Relaxed point defects in GaTeCl (Pnnm)

Each is one defect in a periodic cell, named by the atoms that it adds and removes. Nearby atoms may have rearranged, and its site needn't be the most stable one. Unless it was free, the lattice is the bulk crystal's, which may come from another functional.

Sb in place of one Te atom (Cl16Ga16SbTe15, charge +1), loosely relaxed in r2SCAN+rVV10:
48
Lattice="-5.8471 0 8.1719 -5.8471 0 -8.1719 0 -14.4008 0" pbc="T T T"
Cl -7.133 -13.218 -6.314
Cl -4.37 -1.119 -6.017
Cl -4.139 -8.23 -4.337
Cl -7.29 -6.111 -4.262
Ga -5.604 -9.858 -4.204
Ga -5.816 -4.49 -4.148
Te -7.146 -2.215 -4.112
Te -4.669 -12.259 -3.891
Ga -8.955 -10.422 -2.306
Cl -1.482 -13.421 -2.053
Te -6.898 -8.931 -2.135
Te -10.057 -4.996 -2.079
Te -4.253 -5.005 -2.072
Ga -8.747 -2.715 -2.082
Ga -2.925 -2.722 -2.084
Cl -4.385 -1.085 -2.067
Cl -10.148 -1.027 -2.131
Ga -2.966 -11.815 -1.98
Te -1.699 -9.527 -2.014
Cl -8.304 -12.245 -0.952
Cl -10.018 -9.052 -0.651
Ga -0.104 -10.448 -0.085
Cl -1.34 -6.246 -0.075
Cl -7.31 -6.101 0.031
Ga -5.844 -4.472 -0.026
Te -1.313 -2.263 -0.036
Te -7.157 -2.178 -0.033
Te -4.524 -12.245 0.112
Ga -5.783 -9.933 0.071
Sb -10.64 -12.826 0.23
Cl -4.322 -8.311 0.357
Te -7.602 -9.597 1.936
Te -1.433 -9.362 1.985
Te -10.055 -4.989 1.997
Te -4.231 -4.963 2
Ga -8.717 -2.728 2.022
Ga -2.917 -2.689 2.027
Cl -4.308 -0.992 2.033
Ga -8.944 -11.985 2.122
Ga -2.868 -11.564 2.058
Cl -7.26 -13.383 2.358
Ga -6.032 -9.898 3.999
Cl -7.272 -6.196 4.043
Cl -4.423 -8.36 4.128
Ga -5.839 -4.545 4.06
Te -7.127 -2.253 4.074
Te -4.405 -12.015 4.233
Ga -5.825 -4.529 8.131

Sb in place of one Te atom (Cl16Ga16SbTe15, charge +3), loosely relaxed in r2SCAN+rVV10:
48
Lattice="-5.8471 0 8.1719 -5.8471 0 -8.1719 0 -14.4008 0" pbc="T T T"
Te -7.145 -9.479 -6.259
Cl -4.391 -0.749 -6.091
Cl -7.393 -6.137 -4.282
Te -4.382 -12.03 -4.173
Cl -4.144 -8.094 -4.238
Ga -5.609 -9.681 -4.122
Ga -6.018 -4.459 -4.104
Te -7.324 -2.161 -4.108
Ga -8.363 -11.352 -2.27
Ga -3.198 -2.675 -2.175
Te -7.161 -9.084 -2.081
Te -4.432 -4.968 -2.063
Te -10.192 -4.823 -2.072
Cl -4.579 -0.98 -2.118
Cl -1.633 -13.491 -2.043
Cl -7.184 -13.129 -1.954
Ga -2.902 -11.503 -2.034
Ga -8.862 -2.583 -2.008
Sb -0.098 -13.937 0.012
Te -4.483 -12.056 0.008
Ga -0.201 -11.122 0.03
Cl -9.45 -10.917 0.015
Ga -5.627 -9.663 0.015
Cl -4.119 -8.108 -0.001
Cl -1.439 -6.217 -0.022
Cl -7.472 -6.075 -0.021
Ga -0.091 -4.516 -0.013
Ga -6.011 -4.441 -0.012
Te -1.65 -2.375 -0.011
Te -7.246 -2.087 -0.007
Cl -7.186 -13.119 1.962
Te -4.435 -4.977 2.039
Te -10.193 -4.813 2.047
Ga -8.859 -2.574 1.998
Cl -1.636 -13.496 2.066
Ga -2.914 -11.52 2.068
Te -7.148 -9.076 2.114
Ga -3.194 -2.688 2.148
Cl -4.571 -0.988 2.089
Ga -8.353 -11.339 2.304
Ga -6.013 -4.445 4.08
Te -7.315 -2.145 4.095
Te -4.391 -12.045 4.205
Ga -5.605 -9.69 4.16
Cl -7.414 -6.103 4.231
Cl -4.138 -8.105 4.273
Cl -4.402 -0.771 6.094
Te -7.122 -9.475 6.305

Sb in place of one Te atom (Cl16Ga16SbTe15, charge +2, atomic moments summing to 0.6 μB), loosely relaxed in r2SCAN+rVV10:
48
Lattice="-5.8471 0 8.1719 -5.8471 0 -8.1719 0 -14.4008 0" pbc="T T T"
Cl -7.173 -13.255 -6.307
Cl -4.38 -1.087 -5.989
Cl -4.098 -8.302 -4.464
Ga -5.564 -9.918 -4.294
Cl -7.327 -6.118 -4.217
Te -4.543 -12.331 -4.067
Ga -5.874 -4.48 -4.082
Te -7.197 -2.199 -4.045
Ga -9.006 -10.285 -2.412
Te -6.827 -8.965 -2.208
Ga -2.884 -11.818 -2.072
Te -1.716 -9.484 -2.114
Te -10.092 -4.961 -2.009
Te -4.3 -5.002 -2.023
Ga -8.794 -2.678 -2.002
Ga -2.968 -2.73 -2.021
Cl -10.175 -0.95 -2.004
Cl -4.366 -1.033 -2.023
Cl -8.508 -12.152 -0.878
Cl -10.025 -9.033 -0.658
Ga -0.156 -10.386 -0.162
Te -4.487 -12.296 -0.014
Ga -5.692 -9.965 -0.031
Cl -1.37 -6.268 -0.036
Ga -5.889 -4.509 0.034
Ga -0.022 -4.543 0.028
Te -1.362 -2.285 0.03
Te -7.179 -2.209 0.032
Cl -7.325 -6.167 0.081
Sb -10.832 -12.842 0.218
Cl -4.236 -8.351 0.278
Te -7.499 -9.535 1.836
Te -1.434 -9.365 1.946
Ga -2.882 -11.56 1.974
Ga -8.685 -11.916 2.075
Te -10.102 -4.98 2.069
Te -4.267 -4.963 2.06
Ga -8.756 -2.732 2.079
Ga -2.963 -2.686 2.095
Cl -4.332 -0.969 2.102
Cl -7.15 -13.435 2.22
Ga -5.991 -9.902 3.957
Cl -7.264 -6.246 4.104
Ga -5.869 -4.559 4.119
Te -7.17 -2.279 4.138
Te -4.368 -12.021 4.165
Cl -4.341 -8.387 4.171
Cl -7.164 -13.394 6.182

Sb in place of one Te atom (Cl32Ga32SbTe31, charge -1), relaxed in r2SCAN+rVV10:
96
Lattice="-11.6941 0 8.1719 -11.6941 0 -8.1719 0 -14.4008 0" pbc="T T T"
Te -13.182 -9.439 -6.161
Cl -13.128 -13.402 -6.082
Ga -14.505 -11.692 -6.117
Te -10.187 -5.016 -6.129
Ga -8.871 -2.738 -6.123
Cl -10.321 -1.103 -6.099
Te -16.132 -12.178 -4.09
Te -10.259 -12.181 -4.096
Ga -17.455 -9.906 -4.053
Ga -11.59 -9.926 -4.117
Cl -16.018 -8.247 -4.078
Cl -10.177 -8.243 -4.072
Cl -13.241 -6.159 -4.083
Cl -7.391 -6.158 -4.085
Ga -11.796 -4.517 -4.089
Ga -5.95 -4.513 -4.082
Te -13.109 -2.237 -4.084
Te -7.26 -2.237 -4.085
Cl -18.894 -13.384 -2.14
Ga -8.675 -11.714 -2.063
Te -13.192 -9.454 -2.055
Te -7.351 -9.44 -2.053
Cl -13.107 -13.393 -2.029
Cl -7.241 -13.377 -2.032
Ga -14.523 -11.719 -2.043
Te -19.082 -9.466 -2.041
Te -16.038 -4.998 -2.039
Te -10.185 -4.999 -2.043
Te -4.338 -5.001 -2.04
Ga -14.718 -2.724 -2.042
Ga -8.871 -2.72 -2.043
Ga -3.023 -2.721 -2.039
Cl -16.158 -1.078 -2.043
Cl -10.309 -1.072 -2.042
Cl -4.47 -1.081 -2.041
Ga -20.412 -11.781 -1.913
Sb -22.074 -12.407 -0.008
Te -16.145 -12.185 -0.007
Te -10.27 -12.184 -0.003
Te -4.409 -12.174 -0.006
Ga -23.193 -10.054 -0.004
Ga -17.466 -9.901 -0.007
Ga -11.594 -9.92 -0.002
Ga -5.746 -9.915 -0.005
Cl -21.9 -8.25 -0.003
Cl -16.009 -8.258 0
Cl -10.169 -8.251 0
Cl -4.32 -8.249 -0.002
Cl -19.086 -6.153 -0.002
Cl -13.232 -6.161 -0.002
Cl -7.389 -6.156 -0.002
Cl -1.555 -6.148 -0.002
Ga -17.65 -4.505 0.002
Ga -11.794 -4.512 0.002
Ga -5.949 -4.509 0.001
Ga -0.102 -4.515 0.002
Te -18.965 -2.227 0.004
Te -13.109 -2.237 0.002
Te -7.264 -2.233 0.002
Te -1.41 -2.228 0.002
Ga -20.417 -11.782 1.903
Cl -13.108 -13.392 2.024
Cl -7.24 -13.379 2.027
Ga -14.524 -11.718 2.029
Te -19.082 -9.47 2.03
Te -13.194 -9.453 2.049
Te -7.346 -9.44 2.046
Te -16.037 -4.999 2.043
Te -10.184 -4.998 2.046
Te -4.339 -5.001 2.044
Ga -14.719 -2.724 2.046
Ga -8.871 -2.719 2.047
Ga -3.023 -2.721 2.042
Cl -16.158 -1.079 2.043
Cl -10.31 -1.072 2.043
Cl -4.469 -1.08 2.042
Cl -18.897 -13.384 2.131
Ga -8.67 -11.712 2.055
Ga -17.458 -9.905 4.047
Te -16.134 -12.176 4.077
Te -10.254 -12.179 4.087
Ga -11.589 -9.926 4.11
Cl -16.02 -8.247 4.077
Cl -10.177 -8.242 4.073
Cl -13.24 -6.159 4.081
Cl -7.39 -6.158 4.081
Ga -11.795 -4.517 4.093
Ga -5.95 -4.512 4.086
Te -13.109 -2.237 4.088
Te -7.261 -2.235 4.089
Cl -13.132 -13.404 6.072
Ga -14.508 -11.694 6.104
Te -10.186 -5.015 6.133
Ga -8.87 -2.737 6.128
Cl -10.321 -1.103 6.1
Te -13.182 -9.441 6.152

Sb in place of one Te atom (Cl32Ga32SbTe31, atomic moments summing to 0.5 μB), relaxed in r2SCAN+rVV10:
96
Lattice="-11.6941 0 8.1719 -11.6941 0 -8.1719 0 -14.4008 0" pbc="T T T"
Cl -13.016 -13.277 -6.235
Cl -10.306 -1.023 -6.161
Ga -14.518 -11.672 -6.146
Te -13.266 -9.367 -6.1
Te -10.185 -4.97 -6.129
Ga -8.877 -2.686 -6.134
Te -16.112 -12.196 -4.106
Ga -17.456 -9.931 -4.093
Ga -11.61 -9.902 -4.1
Cl -16.046 -8.254 -4.056
Cl -10.173 -8.25 -4.084
Cl -7.396 -6.166 -4.094
Cl -13.234 -6.149 -4.089
Ga -11.798 -4.497 -4.086
Ga -5.966 -4.51 -4.09
Te -13.112 -2.218 -4.089
Te -7.27 -2.228 -4.08
Te -10.319 -12.199 -4.042
Cl -18.904 -13.426 -2.139
Te -19.083 -9.501 -2.059
Cl -13.1 -13.372 -2.036
Cl -7.246 -13.354 -2.039
Ga -14.529 -11.712 -2.043
Ga -8.687 -11.705 -2.032
Te -13.222 -9.431 -2.045
Te -7.372 -9.43 -2.05
Te -16.038 -4.989 -2.043
Te -10.19 -4.988 -2.042
Te -4.352 -4.98 -2.043
Ga -14.722 -2.713 -2.043
Ga -8.882 -2.709 -2.039
Ga -3.036 -2.705 -2.043
Cl -16.159 -1.063 -2.048
Cl -10.318 -1.058 -2.041
Cl -4.45 -1.033 -2.039
Te -16.144 -12.212 -0.007
Te -10.3 -12.19 -0.006
Te -4.45 -12.168 -0.005
Sb -21.939 -12.021 -0.007
Ga -17.487 -9.954 -0.004
Ga -11.604 -9.909 -0.007
Ga -5.767 -9.894 -0.006
Ga -0.013 -9.846 -0.006
Cl -16.063 -8.288 -0.001
Cl -10.168 -8.256 0.001
Cl -21.889 -8.244 -0.001
Cl -4.335 -8.235 0
Cl -19.085 -6.17 -0.003
Cl -13.238 -6.168 -0.002
Cl -7.393 -6.162 -0.002
Cl -1.543 -6.148 -0.001
Ga -17.652 -4.516 0.001
Ga -11.804 -4.513 0.002
Ga -5.964 -4.505 0.001
Ga -0.106 -4.496 0.002
Te -18.945 -2.226 0.001
Te -13.112 -2.233 0.002
Te -7.269 -2.224 0.002
Te -1.428 -2.225 0.002
Cl -13.101 -13.372 2.028
Cl -7.248 -13.353 2.033
Ga -14.531 -11.713 2.029
Ga -8.691 -11.705 2.02
Te -13.224 -9.433 2.03
Te -7.372 -9.432 2.039
Te -16.038 -4.989 2.045
Te -10.19 -4.989 2.045
Te -4.352 -4.98 2.046
Ga -14.722 -2.713 2.046
Ga -8.882 -2.71 2.043
Ga -3.036 -2.706 2.046
Cl -10.319 -1.059 2.044
Cl -4.449 -1.033 2.042
Cl -18.903 -13.423 2.13
Ga -20.385 -11.814 2.096
Te -19.082 -9.5 2.052
Cl -16.159 -1.062 2.05
Te -10.323 -12.199 4.032
Te -16.114 -12.197 4.095
Ga -17.454 -9.929 4.083
Ga -11.615 -9.902 4.086
Cl -16.043 -8.253 4.059
Cl -10.174 -8.253 4.084
Cl -7.396 -6.168 4.09
Cl -13.235 -6.149 4.083
Ga -11.799 -4.497 4.088
Ga -5.966 -4.511 4.092
Te -13.113 -2.218 4.092
Te -7.271 -2.229 4.084
Ga -8.69 -11.816 6.062
Ga -14.52 -11.672 6.136
Te -13.267 -9.367 6.089
Te -10.187 -4.972 6.131
Ga -8.877 -2.689 6.138
Cl -13.018 -13.278 6.225
Cl -10.308 -1.026 6.164
